Relaxed surfaces of Zn2TaN3 (Cmc21)

Miller indices refer to the conventional cell with roughly a = 9.8 Å, b = 5.7 Å, c = 5.4 Å. A slab's termination, or an adsorbate's site, needn't be the most stable one. Unless it was free, the lattice is the bulk crystal's, which may come from another functional.

A (010) slab (24 N, 8 Ta and 16 Zn atoms), relaxed in r2SCAN:
48
Lattice="5.3764 0 0 0 9.7975 0 0 0 24.6032" pbc="T T F"
Ta 5.305 0 7.45
N 1.75 0 7.604
N 2.028 3.329 7.621
N 2.028 6.468 7.621
Zn 0.164 3.186 7.903
Zn 0.164 6.611 7.903
N 4.686 1.514 8.426
Zn 2.636 1.618 8.435
Ta 2.663 4.899 8.448
Zn 2.636 8.18 8.435
N 4.686 8.283 8.426
N 4.674 4.899 8.556
N 2.027 1.558 10.416
Zn 0.008 1.65 10.385
N 1.967 4.899 10.352
Ta 5.373 4.899 10.447
Zn 0.008 8.147 10.385
N 2.027 8.239 10.416
Ta 2.638 0 11.323
N 4.738 3.324 11.321
N 4.738 6.473 11.321
N 4.624 0 11.406
Zn 2.7 3.205 11.359
Zn 2.7 6.592 11.359
N 1.936 0 13.198
Zn 0.012 3.205 13.244
Zn 0.012 6.592 13.244
Ta 5.326 0 13.28
N 2.049 3.324 13.283
N 2.049 6.473 13.283
N 4.716 1.558 14.187
Zn 2.696 1.65 14.218
Ta 2.685 4.899 14.156
Zn 2.696 8.147 14.218
N 4.716 8.239 14.187
N 4.655 4.899 14.251
N 1.986 4.899 16.047
N 1.997 1.514 16.177
Zn 5.324 1.618 16.168
Ta 5.351 4.899 16.156
Zn 5.324 8.18 16.168
N 1.997 8.283 16.177
Zn 2.852 3.186 16.7
Zn 2.852 6.611 16.7
N 4.438 0 17
N 4.716 3.329 16.982
N 4.716 6.468 16.982
Ta 2.617 0 17.154
